Relaxed structures from a DFT study of antisite disorder in Ni2Al3 (P-3m1); long-range order parameter 0.90, where 1 is ordered and 0 random

They can include metastable forms, forms that only their symmetry keeps from distorting, and reference structures, such as a clean host or a free molecule. Many lattices were held, and may come from another functional. Learned potentials proposed many of the starting structures, and made any amorphous part.

A periodic cell (120 Al and 80 Ni atoms), relaxed in PBEsol with the lattice free:
200
Lattice="-6.0194 10.4213 4.8841 12.0522 6.9578 -0.0055 -1.9905 3.4587 -14.5999" pbc="T T T"
Al 4.02 6.948 -14.552
Ni 2.028 5.78 -13.872
Ni 8.105 9.237 -13.863
Al 6.069 8.067 -12.955
Al 0.038 4.613 -12.878
Al 8.062 11.612 -12.899
Al -2.075 8.021 -12.769
Al 1.997 8.046 -12.792
Al 3.993 11.553 -12.745
Ni 0.012 9.244 -11.503
Al 3.969 9.256 -11.465
Al 8.244 9.346 -11.487
Al -1.991 5.694 -11.418
Al 2.05 5.739 -11.426
Al -4.008 9.28 -11.421
Al 6.044 12.735 -11.442
Al 2.001 12.797 -11.43
Ni 8.052 11.575 -10.458
Ni 0.01 4.611 -10.441
Ni -2.032 8.071 -10.407
Ni 2.072 8.066 -10.414
Al 6.142 8.052 -10.374
Ni -3.982 11.566 -10.44
Ni 0.011 11.624 -10.403
Ni 4.015 11.571 -10.406
Ni -1.98 15.054 -10.417
Ni 2.016 15.063 -10.431
Ni 6.038 15.051 -10.408
Ni 4.043 18.531 -10.426
Al 0.013 6.987 -9.912
Al -1.937 10.382 -9.868
Al 1.963 10.383 -9.869
Al -3.999 6.939 -9.743
Al -5.994 10.414 -9.739
Al -7.99 13.877 -9.694
Al -3.976 13.878 -9.693
Al 0.016 13.893 -9.682
Al 4.017 13.894 -9.726
Al 2.035 17.361 -9.729
Al 3.96 6.884 -9.565
Al 6.021 10.541 -9.613
Al 10.056 10.363 -9.537
Ni 4.07 9.236 -9.059
Ni 7.957 9.268 -9.104
Ni -1.981 5.773 -9.021
Ni 1.982 5.764 -9.009
Ni 0.01 9.241 -9.02
Ni -3.983 9.265 -9.008
Ni -5.979 12.719 -9.017
Ni -1.988 12.7 -9.007
Ni 2.02 12.711 -9.01
Ni 6.025 12.798 -9.016
Ni 0.026 16.204 -8.996
Ni 4.045 16.208 -9.014
Al 0.037 4.671 -8.035
Al -1.983 8.07 -7.998
Al 1.96 8.078 -8.005
Al 0.015 11.541 -8.007
Al -3.974 11.558 -8.008
Al 3.98 11.576 -8
Al 8.028 11.636 -8.047
Al -2.006 15.018 -8.011
Al 2.073 15.029 -8.012
Al 6.058 15.082 -7.998
Al 4.099 18.497 -8.013
Al 6.076 8.2 -7.861
Al 8.405 9.321 -6.658
Al -0.215 2.349 -6.602
Al -1.981 5.667 -6.559
Al 2.035 5.694 -6.558
Al 6.029 5.775 -6.606
Al -4.012 9.27 -6.56
Al -0.001 9.262 -6.573
Al 3.955 9.257 -6.58
Al -6.005 12.716 -6.56
Al -1.982 12.72 -6.559
Al 1.99 12.733 -6.556
Al 6.032 12.742 -6.607
Al 0.033 16.025 -6.603
Al 4.039 16.234 -6.574
Ni 0.027 4.615 -5.597
Ni 4.054 4.64 -5.598
Ni -1.997 8.095 -5.574
Ni 2.002 8.104 -5.575
Ni 5.955 8.107 -5.567
Ni 0.012 11.57 -5.555
Ni 4.008 11.553 -5.566
Ni 8.06 11.558 -5.646
Ni -1.968 15.036 -5.559
Ni 6.055 15.067 -5.562
Ni 4.064 18.524 -5.571
Ni 10.053 8.002 -5.468
Ni -4.01 11.562 -5.549
Ni 2.04 15.077 -5.549
Al 7.931 7.008 -5.048
Al 6.042 10.407 -4.994
Ni -1.969 3.454 -4.892
Ni 2.031 3.499 -4.87
Al -3.992 6.934 -4.93
Al -0.007 6.929 -4.881
Al 3.993 6.94 -4.863
Al 4.039 13.846 -4.927
Al -3.986 13.884 -4.865
Al -2.01 10.412 -4.846
Al 2.014 10.415 -4.799
Al 0.039 13.888 -4.811
Al 6.008 17.389 -4.664
Al 2.247 17.357 -4.42
Ni 0.057 2.331 -4.173
Ni 1.997 5.802 -4.171
Ni 6.011 5.788 -4.152
Ni -0.005 9.255 -4.151
Ni 8.039 9.272 -4.209
Ni 6.064 12.713 -4.25
Ni -5.964 12.764 -4.152
Ni 4.117 16.07 -4.211
Ni 0.07 16.287 -4.19
Ni -2.005 5.771 -4.15
Ni -4.019 9.245 -4.143
Ni 4.022 9.271 -4.141
Ni -1.987 12.739 -4.134
Ni 2.035 12.714 -4.13
Al 8.008 11.601 -3.278
Al 0.011 4.538 -3.218
Al 3.901 4.555 -3.202
Al -2.027 8.1 -3.161
Al 1.963 8.082 -3.162
Al 6.018 8.117 -3.234
Al 10.137 8.323 -3.191
Al -4.013 11.624 -3.127
Al -0.035 11.583 -3.137
Al 4.221 11.669 -3.087
Al 6.078 14.85 -3.072
Al -1.972 15.035 -3.148
Al 2.085 14.957 -3.105
Ni 4.082 18.575 -3.144
Al 4.1 16.444 -1.935
Al 5.959 5.653 -1.755
Al -1.909 5.808 -1.77
Al 1.971 5.793 -1.8
Al 8.159 9.204 -1.832
Al 3.84 9.326 -1.756
Al 0.036 2.295 -1.688
Al -4.02 9.332 -1.727
Al -0.01 9.288 -1.707
Al 1.984 12.621 -1.718
Ni 6.098 12.743 -1.742
Al -2.049 12.79 -1.674
Ni 3.95 4.639 -0.664
Ni 0.042 4.655 -0.653
Ni -2.064 8.145 -0.731
Ni 10.056 8.118 -0.741
Al 6.059 8.192 -0.671
Ni 3.992 11.472 -0.67
Ni -3.972 11.644 -0.721
Ni 0.002 11.577 -0.701
Al 7.895 11.59 -0.716
Ni 2.1 15.079 -0.663
Ni 1.972 8.045 -0.645
Ni 5.97 15.177 -0.628
Al 4.117 13.755 -0.481
Al 2.015 3.346 -0.151
Al -0.138 7.011 -0.103
Al -4.071 7.076 -0.068
Al -5.895 10.513 -0.078
Al 3.989 6.924 -0.011
Al -2 10.443 0.013
Al 0.031 13.899 -0.019
Al -1.939 3.439 0.07
Al 8.141 6.911 0.149
Al 1.984 10.404 0.08
Al 5.89 10.525 0.432
Ni 7.961 9.315 0.614
Al 4.026 16.155 0.618
Ni 0.026 2.301 0.736
Ni -2.105 5.763 0.656
Ni 6.034 5.868 0.676
Ni 4.011 9.193 0.7
Ni -3.991 9.317 0.735
Ni -0.007 9.256 0.735
Ni -1.969 12.744 0.726
Ni 2.036 12.758 0.7
Ni 6.055 12.805 0.733
Al 1.908 5.745 0.767
Al -2.022 8.11 1.711
Al 0.012 11.596 1.715
Al -3.974 11.701 1.699
Al 3.942 11.722 1.747
Al 1.92 14.982 1.743
Al 1.984 8.116 1.833
Al 8.059 11.641 1.834
Al 6.17 15.024 1.784
Al -3.973 9.314 3.161
Al -0.022 9.309 3.172
Al -1.942 12.716 3.181
Al 1.97 12.741 3.195
Al 6.011 12.737 3.18
Al 4.022 16.232 3.222
Ni 1.998 15.07 4.145
Ni -3.99 11.532 4.162

A periodic cell (120 Al and 80 Ni atoms), relaxed in PBEsol with the lattice free:
200
Lattice="4.0124 -6.9586 9.7495 -12.0522 -6.9602 0.0053 6.0246 -10.4302 -9.7464" pbc="T T T"
Al -0.062 -13.859 -9.531
Ni -2.027 -15.1 -9.039
Ni 4.014 -11.58 -9.041
Al 4.029 -9.265 -8.052
Al -4.029 -16.249 -8.025
Ni -2.026 -12.749 -8.034
Al 1.988 -12.659 -7.993
Al 2.017 -15.048 -6.721
Al -4.017 -18.542 -6.586
Al -6.015 -15.057 -6.61
Al -2.107 -14.9 -6.644
Al 4.046 -11.569 -6.601
Al -0.327 -11.522 -6.641
Ni -4.008 -16.22 -5.582
Ni -6.024 -12.763 -5.586
Ni 6.078 -12.719 -5.597
Ni 0.022 -9.28 -5.604
Ni 4.027 -9.278 -5.633
Ni 0.07 -16.195 -5.536
Ni 2.026 -12.828 -5.537
Ni -2.085 -12.746 -5.533
Al -0.103 -13.844 -5.078
Al -1.99 -17.367 -4.963
Al 4.128 -13.85 -4.997
Al 2 -10.453 -4.985
Al -6.003 -17.381 -4.865
Ni -2.025 -10.414 -4.885
Al -0.015 -6.96 -4.857
Al 4.008 -6.96 -4.897
Al -4.038 -13.919 -4.82
Ni 0.004 -18.573 -4.172
Ni -3.987 -18.542 -4.158
Ni -6.039 -15.077 -4.204
Ni -1.987 -15.066 -4.159
Al 1.998 -15.076 -4.192
Ni 6.038 -15.074 -4.165
Ni -8.047 -11.603 -4.15
Ni -4.049 -11.603 -4.18
Ni 0.016 -11.603 -4.213
Ni 4.034 -11.587 -4.165
Ni -2.023 -8.075 -4.151
Ni 1.996 -8.126 -4.171
Al -3.912 -9.349 -3.297
Al 3.977 -9.287 -3.267
Al -1.985 -19.696 -3.156
Al 6.085 -12.764 -3.179
Al -6.078 -12.712 -3.181
Al -2.017 -12.643 -3.209
Al -0.126 -9.378 -3.232
Al 1.997 -5.771 -3.171
Al -2.032 -5.729 -3.152
Al -0.138 -16.369 -3.129
Al -3.898 -16.259 -3.147
Al 4.132 -16.309 -3.105
Al 2.008 -12.614 -3.149
Al -8.027 -9.316 -3.146
Al -5.904 -15.034 -1.887
Al 4.055 -11.764 -1.752
Al -4.055 -11.676 -1.762
Al 0 -11.657 -1.805
Al 1.802 -8.063 -1.788
Al -6.193 -7.791 -1.844
Al -1.995 -22.017 -1.706
Al -3.984 -18.582 -1.711
Al 0.066 -18.636 -1.719
Al 3.991 -18.576 -1.685
Al 6.049 -15.079 -1.715
Al -1.849 -14.957 -1.694
Al -8.067 -11.577 -1.701
Al -1.893 -7.996 -1.75
Al -0.031 -4.632 -1.71
Al 1.914 -15.054 -1.591
Ni -1.985 -19.728 -0.7
Ni 2.023 -19.744 -0.728
Ni 0.026 -16.342 -0.737
Ni -4.084 -16.201 -0.661
Ni 3.99 -16.24 -0.714
Ni 8.039 -16.236 -0.716
Ni -6.033 -12.842 -0.651
Ni 6.047 -12.813 -0.731
Ni -1.962 -12.664 -0.71
Ni 2.005 -12.738 -0.674
Ni -8.035 -9.256 -0.713
Ni -0.033 -9.318 -0.705
Al 4.03 -9.265 -0.698
Al -4.125 -9.173 -0.732
Ni -2.033 -5.788 -0.69
Ni 1.941 -5.779 -0.727
Ni -0.013 -2.309 -0.707
Ni -6.037 -5.755 -0.592
Al -3.898 -13.853 -0.169
Al -2.005 -17.395 -0.079
Ni 0.007 -14.034 -0.118
Al -3.985 -20.887 0.015
Al -5.916 -17.566 0.026
Al 6.022 -17.384 -0.027
Al 4.032 -13.934 0.003
Al 1.948 -10.471 0.003
Al -2.017 -10.418 0.036
Al -0.021 -6.952 0.041
Al 3.909 -6.793 0.009
Al -2.025 -3.466 -0.013
Al 1.983 -3.458 -0.019
Al 0.048 -20.847 0.13
Al -6.146 -10.491 0.091
Al -8.052 -6.96 0.057
Al 2.011 -17.467 0.186
Al -4.028 -6.806 0.229
Ni -5.981 -8.147 0.647
Ni -1.991 -22.032 0.711
Ni -3.96 -18.589 0.736
Ni -0.029 -18.534 0.695
Ni 4.047 -18.508 0.72
Al -5.98 -15.051 0.69
Ni -2.044 -15.086 0.704
Ni 6.045 -15.069 0.701
Al -0.015 -11.901 0.71
Ni -4.038 -11.531 0.674
Ni 4.027 -11.523 0.673
Ni 2.061 -8.162 0.655
Ni -10.057 -8.116 0.722
Ni -2.067 -8.141 0.697
Ni -0.016 -4.634 0.723
Ni -4.023 -4.549 0.697
Ni 2.038 -15.102 0.764
Ni -8.095 -11.563 0.757
Al -1.962 -19.677 1.743
Al 4.068 -16.194 1.708
Al -0.044 -16.106 1.655
Al -2.177 -12.891 1.748
Al 6.032 -12.792 1.719
Al -8.07 -9.266 1.722
Al 0.024 -9.208 1.728
Al 1.972 -5.781 1.721
Al -0.004 -2.315 1.709
Al -3.85 -16.324 1.776
Al 2.137 -12.918 1.79
Al -5.997 -12.602 1.799
Al -4.048 -9.283 1.816
Al -6.108 -5.794 1.782
Al -1.965 -5.802 1.751
Al 3.925 -9.332 1.87
Al 0.202 -18.497 3.106
Al -4.029 -18.602 3.178
Al 2.007 -15.244 3.216
Al -1.994 -15.067 3.201
Al 6.025 -15.078 3.158
Al -8.061 -11.592 3.188
Al -3.927 -11.564 3.219
Al 4.028 -11.634 3.188
Al -2.001 -8.238 3.201
Al -6.051 -8.149 3.153
Al 1.992 -8.078 3.186
Al 0.029 -4.626 3.165
Al -5.982 -15.059 3.274
Al -0.119 -11.552 3.282
Ni -0.025 -16.214 4.105
Ni 0.004 -9.267 4.146
Ni -4.024 -16.238 4.183
Ni -6.007 -12.77 4.183
Ni -2.031 -12.76 4.166
Ni 1.978 -12.772 4.169
Ni 6.015 -12.76 4.163
Ni -8.031 -9.27 4.162
Ni -4.02 -9.334 4.179
Ni 4.017 -9.27 4.205
Ni -2.07 -5.758 4.218
Ni 2.008 -5.799 4.165
Al -4.015 -7.085 4.731
Al -2.013 -17.411 4.806
Al -8.033 -13.911 4.911
Al -6.03 -10.455 4.885
Al -10.024 -10.439 4.891
Al 2 -10.437 4.871
Al 6.02 -10.436 4.893
Al -0.005 -6.959 4.863
Al -0.06 -13.883 5.027
Ni -2.002 -10.462 4.951
Al -3.962 -13.903 5.074
Ni -6.027 -15.071 5.636
Ni -1.999 -15.14 5.579
Ni -8.033 -11.598 5.598
Ni -4.029 -11.591 5.589
Ni 0.007 -11.576 5.62
Ni 4.007 -11.583 5.595
Ni -2.006 -8.101 5.596
Ni 2.002 -8.121 5.595
Al -6.021 -12.728 6.616
Ni -2.02 -12.682 6.585
Al -3.924 -9.345 6.576
Al -0.085 -9.312 6.574
Al 4.01 -9.265 6.618
Al 2.019 -5.808 6.595
Al -6.017 -15.054 8.048
Al -3.884 -11.676 8.003
Al -0.175 -11.658 8.012
Al 1.96 -8.137 8.026
Ni -6.017 -12.736 9.047
Ni -0.038 -9.292 9.046
Al -8.035 -13.911 9.728

A periodic cell (120 Al and 80 Ni atoms), relaxed in PBEsol with the lattice free:
200
Lattice="4.0067 -6.9503 9.7431 10.0134 -3.487 -9.7502 9.9964 10.4165 4.8737" pbc="T T T"
Al 9.996 -3.534 -9.6
Al 11.992 -2.345 -8.015
Al 9.952 -1.175 -6.598
Ni 8.002 -2.316 -5.609
Ni 12.059 -2.292 -5.545
Ni 14.012 1.069 -5.545
Al 11.887 0.043 -5.009
Al 10.018 -3.466 -4.888
Al 7.991 -0.022 -4.803
Al 18.067 3.483 -4.743
Al 14.024 -1.189 -4.275
Ni 12.011 -4.637 -4.164
Ni 5.942 -1.24 -4.222
Ni 11.995 2.298 -4.175
Ni 16.022 2.306 -4.178
Ni 17.976 5.778 -4.19
Ni 10.002 -1.173 -4.135
Al 10.041 -5.846 -3.154
Al 13.978 -5.792 -3.157
Al 7.994 -2.313 -3.173
Al 9.994 1.133 -3.152
Al 18.041 1.127 -3.173
Al 16.034 4.622 -3.175
Ni 20.008 4.607 -3.167
Al 11.904 -2.396 -3.114
Al 14.014 1.301 -3.13
Al 8.079 -4.604 -1.822
Al 14.034 -1.148 -1.765
Al 14.008 5.566 -1.756
Al 18.163 5.674 -1.79
Al 13.943 -8.123 -1.694
Al 11.921 -4.641 -1.676
Al 9.974 -1.252 -1.661
Al 6.027 -1.155 -1.694
Al 8.013 2.338 -1.71
Al 11.978 2.309 -1.72
Al 16.053 2.328 -1.731
Ni 13.976 -5.862 -0.717
Ni 9.971 -5.819 -0.712
Ni 7.963 -2.368 -0.674
Ni 3.975 -2.321 -0.675
Ni 15.955 -2.287 -0.666
Ni 12.125 -2.232 -0.667
Ni 14.019 1.102 -0.724
Ni 6 1.156 -0.707
Ni 9.953 1.167 -0.73
Ni 18.067 1.171 -0.748
Ni 12.021 4.546 -0.715
Ni 16.012 4.591 -0.717
Ni 20.02 4.62 -0.641
Ni 10.08 -3.442 -0.161
Al 14.004 -3.599 -0.098
Al 15.999 -6.973 0.013
Al 5.948 -3.497 0.046
Al 4.005 0.001 0.01
Al 7.993 -0.001 -0.019
Al 11.915 0.09 -0.044
Al 16.099 0.069 -0.039
Al 5.997 3.479 0.012
Al 9.987 3.456 0.009
Al 18.024 3.453 0.004
Al 11.921 6.753 -0.006
Al 16.136 6.839 0.041
Al 11.945 -6.958 0.153
Al 14.019 3.386 0.159
Ni 14.001 -8.133 0.714
Ni 12.007 -4.658 0.695
Al 8.237 -4.61 0.698
Ni 16.016 -4.645 0.717
Ni 6.002 -1.16 0.724
Ni 18.018 -1.18 0.694
Ni 2.021 -1.137 0.727
Ni 9.987 -1.122 0.719
Al 13.978 -1.112 0.741
Ni 3.994 2.32 0.674
Ni 7.987 2.313 0.719
Ni 11.98 2.322 0.695
Ni 16.043 2.313 0.676
Ni 20.022 2.285 0.679
Ni 9.95 5.758 0.726
Ni 14.02 5.824 0.657
Ni 18.072 5.754 0.675
Al 11.97 -9.336 1.711
Ni 10.013 -5.786 1.748
Al 14 -5.8 1.711
Al 18.023 -5.758 1.709
Al 11.73 -2.496 1.704
Al 3.989 -2.3 1.739
Al 20.013 -2.326 1.696
Al 6.027 1.131 1.719
Ni 13.999 1.075 1.733
Al 22 1.139 1.697
Al 10.009 1.173 1.718
Al 18.025 1.154 1.692
Al 7.986 4.628 1.722
Al 11.981 4.574 1.729
Al 16.058 4.593 1.721
Al 16.121 -2.393 1.754
Al 8.062 -2.184 1.751
Al 14.091 8.005 1.862
Al 10.152 -7.849 3.036
Al 4.001 2.328 2.995
Al 11.892 -4.764 3.114
Al 1.845 -1.259 3.103
Al 18.033 -1.162 3.147
Al 12.179 2.215 3.114
Al 15.847 2.194 3.06
Al 20.022 2.293 3.142
Al 7.995 -4.739 3.22
Al 15.991 -4.657 3.156
Al 6.016 -1.195 3.161
Al 10.033 -1.094 3.185
Al 13.979 -1.045 3.243
Al 8.035 2.311 3.155
Al 14.015 5.694 3.165
Al 6.035 5.834 3.157
Al 10.046 5.771 3.164
Al 11.965 9.256 3.235
Ni 13.941 -5.787 4.147
Ni 4.01 -2.401 4.144
Ni 11.999 -2.318 4.138
Ni 20.021 -2.341 4.15
Ni 17.999 1.104 4.096
Ni 16.073 4.632 4.136
Ni 8.062 4.665 4.148
Ni 9.996 8.104 4.145
Ni 8.012 -2.317 4.163
Ni 16.005 -2.342 4.151
Ni 22.009 1.141 4.165
Ni 5.936 1.189 4.206
Ni 10.023 1.162 4.166
Ni 12.052 4.601 4.16
Ni 6.022 -5.857 4.315
Ni 10.026 -5.764 4.253
Ni 14.012 1.16 4.262
Al 3.973 -0.149 4.659
Al 6.123 3.542 4.721
Al 13.986 -3.485 4.827
Al 18.015 -3.5 4.824
Al 8.001 0 4.836
Al 20.004 -0.031 4.828
Al 10.043 3.455 4.842
Al 2.012 -3.479 4.866
Al 6.016 -3.462 4.891
Al 10.009 -3.455 4.859
Al 12.005 -0.003 4.933
Al 16.009 -0.048 4.869
Al 17.995 3.377 4.873
Al 8.106 -6.798 5.022
Al 11.951 6.962 5.012
Al 14.095 3.507 5.063
Ni 16.032 2.247 5.474
Ni 19.985 2.246 5.545
Ni 10.01 5.745 5.549
Ni 4 -4.621 5.578
Ni 8.008 -4.56 5.648
Ni 12.009 -4.634 5.576
Ni 9.998 -1.153 5.595
Ni 14 -1.192 5.625
Ni 18.005 -1.207 5.584
Ni 5.99 -1.146 5.592
Ni 8.011 2.305 5.584
Ni 12.03 2.318 5.584
Ni 13.967 5.81 5.562
Al 18.012 1.097 6.478
Al 10.045 -5.754 6.628
Al 15.972 -2.365 6.569
Al 8.004 -2.282 6.598
Al 11.995 -2.339 6.581
Al 6.138 1.07 6.64
Al 14.031 1.11 6.628
Al 10 1.154 6.583
Al 11.996 4.632 6.596
Ni 16.162 4.79 6.56
Al 5.973 -5.623 6.676
Al 15.958 2.67 7.744
Al 14.2 5.72 7.944
Al 10.003 5.966 7.948
Al 8.028 -4.604 8.048
Al 5.983 -1.222 8.046
Al 10.009 -1.163 8.032
Al 13.996 -1.21 8.041
Al 8.037 2.341 8.036
Al 11.99 2.313 8.012
Ni 5.985 -5.803 9.048
Ni 7.995 -2.309 9.044
Ni 12.001 -2.316 9.039
Ni 10.008 1.156 9.026
Al 18.045 1.16 9.035
Ni 11.946 4.672 8.998
Ni 14.09 1.207 9.082
Al 13.861 3.555 9.629
Al 7.998 0.005 9.694
Al 12.003 0.003 9.702
Al 10.006 3.474 9.72
Ni 11.992 2.306 10.446
Al 15.953 2.306 10.361
Ni 10.002 -1.153 10.459
Al 13.845 1.073 11.503
Al 11.985 2.337 12.909
